Relaxed surfaces of KSr2Si2V4N11 (P4bm)

Miller indices refer to the conventional cell with roughly a = 10.4 Å, c = 5.0 Å. A slab's termination, or an adsorbate's site, needn't be the most stable one. Unless it was free, the lattice is the bulk crystal's, which may come from another functional.

A (001) slab (6 K, 66 N, 12 Si, 12 Sr and 24 V atoms), relaxed in r2SCAN with the first 52 atoms held:
120
Lattice="10.6127 0 0 0 10.6127 0 0 0 30.402" pbc="T T F"
K 0 0 12.593
K 5.306 5.306 12.593
Si 6.468 1.161 12.709
Si 1.161 4.145 12.709
Si 9.451 6.468 12.709
Si 4.145 9.451 12.709
Sr 3.362 1.944 12.765
Sr 8.668 3.362 12.765
Sr 1.944 7.251 12.765
Sr 7.251 8.668 12.765
N 5.306 0 12.862
N 0 5.306 12.862
N 7.998 0.734 13.397
N 0.734 2.615 13.397
N 6.041 2.692 13.397
N 2.692 4.572 13.397
N 7.921 6.041 13.397
N 4.572 7.921 13.397
N 9.878 7.998 13.397
N 2.615 9.878 13.397
V 8.315 0.744 15.114
V 0.744 2.297 15.114
V 6.051 3.009 15.114
V 3.009 4.562 15.114
V 7.604 6.051 15.114
V 4.562 7.604 15.114
V 9.868 8.315 15.114
V 2.297 9.868 15.114
N 1.882 0.939 15.533
N 9.674 1.882 15.533
N 4.368 3.424 15.533
N 7.189 4.368 15.533
N 3.424 6.245 15.533
N 6.245 7.189 15.533
N 0.939 8.73 15.533
N 8.73 9.674 15.533
N 6.806 1.499 15.943
N 1.499 3.807 15.943
N 9.113 6.806 15.943
N 3.807 9.113 15.943
K 0 0 17.521
K 5.306 5.306 17.521
Si 6.468 1.161 17.637
Si 1.161 4.145 17.637
Si 9.451 6.468 17.637
Si 4.145 9.451 17.637
Sr 3.362 1.944 17.693
Sr 8.668 3.362 17.693
Sr 1.944 7.251 17.693
Sr 7.251 8.668 17.693
N 5.306 0 17.791
N 0 5.306 17.791
N 10.593 5.237 7.79
N 5.326 10.544 7.79
Si 1.207 4.229 8.225
Si 4.099 9.535 8.225
Si 6.303 1.149 8.257
Sr 8.719 3.387 8.339
Si 9.616 6.455 8.257
Sr 7.2 8.693 8.339
N 7.928 0.733 8.45
N 0.688 2.654 8.459
N 6.089 2.779 8.482
N 2.797 4.572 8.498
N 7.991 6.04 8.45
N 4.618 7.961 8.459
N 9.83 8.085 8.482
N 2.509 9.878 8.498
V 8.322 0.752 10.198
V 0.775 2.269 10.168
V 6.047 3.066 10.222
V 3.071 4.551 10.196
V 7.597 6.059 10.198
V 4.531 7.575 10.168
V 9.872 8.372 10.222
V 2.235 9.857 10.196
N 9.634 1.914 10.552
N 7.273 4.36 10.608
N 6.285 7.22 10.552
N 8.647 9.666 10.608
N 1.819 0.919 10.672
N 4.428 3.461 10.726
N 3.488 6.225 10.672
N 0.879 8.767 10.726
N 6.786 1.497 10.984
N 1.51 3.803 10.986
N 9.133 6.803 10.984
N 3.796 9.109 10.986
N 8.01 0.74 18.29
N 0.759 2.6 18.329
N 6.077 2.724 18.263
N 2.725 4.518 18.302
N 7.909 6.046 18.29
N 4.547 7.906 18.329
N 9.842 8.031 18.263
N 2.581 9.824 18.302
V 8.301 0.793 20.037
V 6.173 3.041 20.01
V 3.073 4.425 20.042
V 7.618 6.099 20.037
V 9.746 8.348 20.01
V 2.234 9.732 20.042
V 0.808 2.275 20.065
V 4.498 7.582 20.065
N 1.945 0.837 20.537
N 9.76 1.823 20.48
N 4.452 3.286 20.532
N 7.223 4.428 20.487
N 3.362 6.143 20.537
N 6.159 7.129 20.48
N 0.855 8.592 20.532
N 8.696 9.734 20.487
N 6.769 1.513 20.765
N 1.532 3.832 20.78
N 9.15 6.82 20.765
N 3.775 9.138 20.78
Sr 4.468 0.829 21.34
Sr 0.839 6.135 21.34
K 5.4 5.298 22.321
K 10.519 10.604 22.321

A (110) slab (4 K, 44 N, 8 Si, 8 Sr and 16 V atoms), relaxed in r2SCAN:
80
Lattice="4.9285 0 0 0 15.0086 0 0 0 30.5686" pbc="T T F"
K 0.186 0.1 8.002
N 3.042 13.434 8.645
N 0.989 2.599 8.844
N 3.209 9.958 8.801
V 2.524 5.432 8.948
Sr 0.829 11.221 8.975
N 3.172 6.89 9.361
N 0.893 5.374 9.5
N 3.431 3.939 9.609
Si 0.182 3.837 9.799
V 2.798 8.768 9.847
V 2.204 2.528 10.06
V 2.584 14.014 10.097
N 1.061 8.939 10.164
N 2.803 0.944 10.257
N 0.845 13.61 10.252
N 0.779 3.249 11.331
Sr 0.288 6.657 11.56
N 3.624 9.019 11.59
Si 0.352 9.594 11.565
Si 0.23 12.835 11.64
N 0.475 11.22 11.678
N 3.486 13.34 11.709
Sr 0.114 0.735 11.852
N 1.075 8.797 12.945
Si 0.45 3.567 13.019
V 2.783 8.565 13.146
N 0.963 13.562 13.069
N 3.207 6.769 13.277
V 2.674 13.731 13.314
N 3.657 3.587 13.364
N 3.151 0.468 13.554
N 1.074 5.043 13.604
N 1.074 2.266 13.957
V 2.791 5.207 13.983
V 2.804 2.061 14.203
Sr 0.498 11.165 14.357
N 3.218 9.523 14.616
N 3.066 12.765 14.799
K 0.261 7.37 15.173
K 0.261 14.874 15.396
N 3.066 5.261 15.77
N 3.218 2.018 15.953
Sr 0.498 3.661 16.211
V 2.804 9.565 16.365
N 1.074 9.77 16.611
V 2.791 12.712 16.585
N 3.151 7.972 17.014
N 1.074 12.547 16.965
N 3.657 11.091 17.204
V 2.674 6.226 17.255
N 3.207 14.273 17.291
V 2.783 1.061 17.423
N 0.963 6.058 17.499
Si 0.45 11.072 17.55
N 1.075 1.293 17.623
Sr 0.114 8.239 18.717
N 0.475 3.716 18.89
Si 0.23 5.331 18.929
N 3.486 5.836 18.859
N 3.624 1.515 18.978
Si 0.352 2.09 19.003
Sr 0.288 14.161 19.008
N 0.779 10.753 19.238
N 0.845 6.106 20.317
N 2.803 8.448 20.312
N 1.061 1.435 20.405
V 2.584 6.51 20.472
V 2.204 10.032 20.509
V 2.798 1.263 20.722
Si 0.182 11.342 20.77
N 3.431 11.443 20.959
N 0.893 12.878 21.069
N 3.172 14.394 21.208
Sr 0.829 3.717 21.594
V 2.524 12.936 21.62
N 0.989 10.103 21.724
N 3.209 2.453 21.768
N 3.042 5.93 21.923
K 0.186 7.604 22.567

A (001) slab (6 K, 66 N, 12 Si, 12 Sr and 24 V atoms), relaxed in r2SCAN with the first 40 atoms held:
120
Lattice="10.6127 0 0 0 10.6127 0 0 0 28.7677" pbc="T T F"
K 0 0 12.709
K 5.306 5.306 12.709
Si 6.468 1.161 12.824
Si 1.161 4.145 12.824
Si 9.451 6.468 12.824
Si 4.145 9.451 12.824
Sr 3.362 1.944 12.881
Sr 8.668 3.362 12.881
Sr 1.944 7.251 12.881
Sr 7.251 8.668 12.881
N 5.306 0 12.978
N 0 5.306 12.978
N 7.998 0.734 13.512
N 0.734 2.615 13.512
N 6.041 2.692 13.512
N 2.692 4.572 13.512
N 7.921 6.041 13.512
N 4.572 7.921 13.512
N 9.878 7.998 13.512
N 2.615 9.878 13.512
V 8.315 0.744 15.23
V 0.744 2.297 15.23
V 6.051 3.009 15.23
V 3.009 4.562 15.23
V 7.604 6.051 15.23
V 4.562 7.604 15.23
V 9.868 8.315 15.23
V 2.297 9.868 15.23
N 1.882 0.939 15.649
N 9.674 1.882 15.649
N 4.368 3.424 15.649
N 7.189 4.368 15.649
N 3.424 6.245 15.649
N 6.245 7.189 15.649
N 0.939 8.73 15.649
N 8.73 9.674 15.649
N 6.806 1.499 16.059
N 1.499 3.807 16.059
N 9.113 6.806 16.059
N 3.807 9.113 16.059
K 0 0 7.751
N 5.306 0 7.839
N 0 5.306 7.839
K 5.306 5.306 7.751
Si 6.443 1.137 8.242
Si 1.137 4.169 8.242
Si 9.476 6.443 8.242
Si 4.169 9.476 8.242
N 8.031 0.684 8.435
N 0.684 2.582 8.435
N 5.991 2.724 8.435
N 2.724 4.622 8.435
N 7.888 5.991 8.435
N 4.622 7.888 8.435
N 9.928 8.031 8.435
N 2.582 9.928 8.435
Sr 3.394 1.912 8.574
Sr 8.7 3.394 8.574
Sr 1.912 7.219 8.574
Sr 7.219 8.7 8.574
V 8.319 0.758 10.317
V 0.758 2.294 10.317
V 6.065 3.012 10.317
V 3.012 4.548 10.317
V 7.6 6.065 10.317
V 4.548 7.6 10.317
V 9.854 8.319 10.317
V 2.294 9.854 10.317
N 1.923 0.99 10.648
N 9.622 1.923 10.648
N 4.316 3.384 10.648
N 7.229 4.316 10.648
N 3.384 6.297 10.648
N 6.297 7.229 10.648
N 0.99 8.69 10.648
N 8.69 9.622 10.648
N 6.777 1.471 11.089
N 1.471 3.836 11.089
N 9.142 6.777 11.089
N 3.836 9.142 11.089
K 0 0 17.745
K 5.306 5.306 17.745
Si 6.47 1.163 17.775
Si 1.163 4.143 17.775
Si 9.449 6.47 17.775
Si 4.143 9.449 17.775
N 5.306 0 17.881
N 0 5.306 17.881
Sr 3.364 1.942 17.985
Sr 8.67 3.364 17.985
Sr 1.942 7.249 17.985
Sr 7.249 8.67 17.985
N 7.989 0.706 18.425
N 0.706 2.624 18.425
N 6.013 2.683 18.425
N 2.683 4.6 18.425
N 7.93 6.013 18.425
N 4.6 7.93 18.425
N 9.906 7.989 18.425
N 2.624 9.906 18.425
V 8.279 0.731 20.201
V 0.731 2.334 20.201
V 6.038 2.972 20.201
V 2.972 4.575 20.201
V 7.64 6.038 20.201
V 4.575 7.64 20.201
V 9.881 8.279 20.201
V 2.334 9.881 20.201
N 1.83 0.976 20.513
N 9.637 1.83 20.513
N 4.331 3.476 20.513
N 7.137 4.331 20.513
N 3.476 6.282 20.513
N 6.282 7.137 20.513
N 0.976 8.782 20.513
N 8.782 9.637 20.513
N 6.83 1.524 20.898
N 1.524 3.782 20.898
N 9.089 6.83 20.898
N 3.782 9.089 20.898

A (101) slab (6 K, 66 N, 12 Si, 12 Sr and 24 V atoms), relaxed in r2SCAN with the first 43 atoms held:
120
Lattice="10.6127 0 0 0 11.7012 0 0 0 28.8757" pbc="T T F"
N 0.939 1.687 12.156
V 4.562 0.488 12.25
N 3.807 2.207 12.366
Sr 3.362 6.067 12.503
N 6.245 0.289 12.805
Si 6.468 5.334 12.782
N 0.734 6.941 12.794
N 6.041 7.011 12.761
V 7.604 10.781 12.904
K 0 4.231 13.166
N 3.424 11.134 13.202
N 9.113 0.114 13.338
N 5.306 4.345 13.41
V 3.009 9.431 13.531
N 7.998 5.236 13.586
Si 4.145 3.227 13.76
N 7.189 9.431 13.993
Sr 7.251 2.54 14.141
N 2.615 3.904 14.204
V 6.051 8.023 14.185
N 4.368 8.575 14.391
V 0.744 7.377 14.485
N 1.499 9.096 14.601
Sr 1.944 1.255 14.738
Si 9.451 0.521 15.017
N 4.572 2.129 15.029
N 9.878 2.199 14.996
N 9.674 7.177 15.04
V 8.315 5.969 15.139
N 1.882 6.321 15.437
K 5.306 11.12 15.401
N 6.806 7.002 15.573
N 0 11.234 15.645
N 7.921 0.423 15.821
V 2.297 4.618 15.766
Si 1.161 10.115 15.995
N 8.73 4.619 16.228
V 9.868 3.21 16.42
Sr 8.668 9.429 16.376
N 2.692 10.792 16.439
N 0.939 3.763 16.626
V 4.562 2.564 16.72
N 3.807 4.283 16.836
V 4.147 9.817 7.732
N 3.16 8.398 8.161
N 5.885 9.756 8.167
N 3.389 11.301 8.165
N 5.989 4.594 8.267
N 1.809 5.52 8.333
V 7.366 8.762 8.28
N 5.228 1.859 8.544
K 10.516 1.992 8.548
Si 6.402 3.017 8.607
Sr 3.558 3.871 8.564
N 8.635 9.746 8.901
V 2.825 6.899 9.009
N 7.922 2.639 9.128
Si 4.004 0.842 9.18
N 7.016 7.289 9.185
V 6.082 5.806 9.573
Sr 7.037 0.148 9.719
N 2.62 1.769 9.714
N 4.344 6.215 9.798
V 0.938 5.268 9.905
N 9.848 4.714 10.071
N 1.577 6.946 10.329
Si 9.367 10.095 10.448
N 9.863 0.08 10.502
V 8.372 3.769 10.511
N 4.562 0.001 10.578
Sr 1.861 10.947 10.693
N 2.002 4.208 10.891
K 5.227 8.899 10.853
N 6.927 4.932 11.041
N 10.578 9.112 11.032
V 2.313 2.496 11.303
N 7.917 9.99 11.397
Si 1.139 8.065 11.569
N 8.803 2.595 11.728
V 9.853 1.107 11.942
N 2.661 8.781 11.934
Sr 8.686 7.512 12.19
Sr 3.338 8.151 16.975
N 0.605 8.899 17.127
N 6.288 2.31 17.206
N 5.817 8.907 17.153
Si 6.49 7.341 17.252
N 3.524 1.452 17.493
V 7.533 1.121 17.581
K 10.582 6.248 17.673
N 9.383 2.173 17.788
N 5.537 6.208 17.928
N 8.06 7.365 17.952
V 2.973 11.545 18.125
N 7.013 11.187 18.222
Si 4.316 5.169 18.252
N 2.887 6.099 18.649
V 5.909 9.887 18.613
Sr 7.234 4.371 18.748
V 0.546 9.269 18.842
N 4.27 10.616 18.826
N 1.16 10.901 18.838
Sr 2.061 3.401 19.039
N 4.649 3.952 19.363
N 7.641 1.649 19.516
Si 9.257 2.131 19.538
N 9.523 9.172 19.531
V 8.198 7.952 19.577
N 1.702 8.213 19.806
Si 1.006 0.49 19.904
N 2.491 1.126 19.856
N 6.764 8.938 19.966
N 9.487 3.742 20.124
V 2.301 6.682 20.139
K 5.048 1.463 20.163
N 10.163 1.008 20.436
N 8.736 6.409 20.541
Sr 8.219 11.094 20.501
N 0.976 5.57 20.61
V 9.881 5.204 20.919

A (101) slab (6 K, 66 N, 12 Si, 12 Sr and 24 V atoms), relaxed in r2SCAN with the first 43 atoms held:
120
Lattice="10.6127 0 0 0 11.7012 0 0 0 28.8757" pbc="T T F"
N 0.939 1.687 12.156
V 4.562 0.488 12.25
N 3.807 2.207 12.366
Sr 3.362 6.067 12.503
N 6.245 0.289 12.805
Si 6.468 5.334 12.782
N 0.734 6.941 12.794
N 6.041 7.011 12.761
V 7.604 10.781 12.904
K 0 4.231 13.166
N 3.424 11.134 13.202
N 9.113 0.114 13.338
N 5.306 4.345 13.41
V 3.009 9.431 13.531
N 7.998 5.236 13.586
Si 4.145 3.227 13.76
N 7.189 9.431 13.993
Sr 7.251 2.54 14.141
N 2.615 3.904 14.204
V 6.051 8.023 14.185
N 4.368 8.575 14.391
V 0.744 7.377 14.485
N 1.499 9.096 14.601
Sr 1.944 1.255 14.738
Si 9.451 0.521 15.017
N 4.572 2.129 15.029
N 9.878 2.199 14.996
N 9.674 7.177 15.04
V 8.315 5.969 15.139
N 1.882 6.321 15.437
K 5.306 11.12 15.401
N 6.806 7.002 15.573
N 0 11.234 15.645
N 7.921 0.423 15.821
V 2.297 4.618 15.766
Si 1.161 10.115 15.995
N 8.73 4.619 16.228
V 9.868 3.21 16.42
Sr 8.668 9.429 16.376
N 2.692 10.792 16.439
N 0.939 3.763 16.626
V 4.562 2.564 16.72
N 3.807 4.283 16.836
V 4.157 9.823 7.748
N 3.166 8.408 8.174
N 5.89 9.779 8.19
N 3.391 11.307 8.162
N 5.989 4.601 8.267
N 1.81 5.526 8.337
V 7.36 8.771 8.293
N 5.229 1.867 8.55
K 10.513 1.995 8.539
Si 6.402 3.024 8.607
Sr 3.558 3.874 8.561
N 8.641 9.748 8.899
V 2.831 6.904 9.015
N 7.923 2.646 9.128
Si 4.005 0.848 9.18
N 7.013 7.298 9.203
V 6.085 5.81 9.577
Sr 7.04 0.158 9.721
N 2.618 1.771 9.713
N 4.346 6.22 9.806
V 0.94 5.272 9.906
N 9.85 4.718 10.072
N 1.582 6.949 10.332
Si 9.368 10.097 10.447
N 9.864 0.082 10.5
V 8.374 3.772 10.512
N 4.561 0.003 10.577
Sr 1.86 10.949 10.687
N 2.003 4.209 10.893
K 5.228 8.9 10.869
N 6.93 4.934 11.043
N 10.578 9.112 11.031
V 2.312 2.497 11.302
N 7.917 9.992 11.396
Si 1.139 8.066 11.571
N 8.804 2.594 11.728
V 9.853 1.108 11.942
N 2.66 8.783 11.935
Sr 8.681 7.502 12.169
Sr 3.34 8.155 16.949
N 0.616 8.896 17.127
N 5.827 8.916 17.147
N 6.289 2.325 17.201
Si 6.485 7.342 17.251
N 3.529 1.452 17.502
V 7.529 1.133 17.571
K 10.577 6.247 17.666
N 9.375 2.173 17.788
N 5.509 6.23 17.934
N 8.052 7.355 17.953
V 2.973 11.543 18.129
N 7.006 11.198 18.221
Si 4.284 5.189 18.253
N 2.834 6.12 18.585
V 5.911 9.891 18.613
Sr 7.21 4.374 18.766
V 0.555 9.261 18.845
N 4.272 10.618 18.827
N 1.161 10.896 18.841
Sr 2.04 3.402 19.045
N 4.599 4.013 19.411
N 7.63 1.653 19.52
Si 9.247 2.127 19.539
N 9.525 9.164 19.524
V 8.199 7.949 19.577
N 1.709 8.216 19.829
Si 1.004 0.488 19.902
N 2.488 1.126 19.851
N 6.767 8.943 19.962
N 9.478 3.738 20.127
V 2.303 6.67 20.106
K 5.037 1.496 20.17
N 10.16 1.005 20.431
N 8.73 6.407 20.541
Sr 8.223 11.093 20.5
N 0.97 5.565 20.584
V 9.881 5.204 20.913
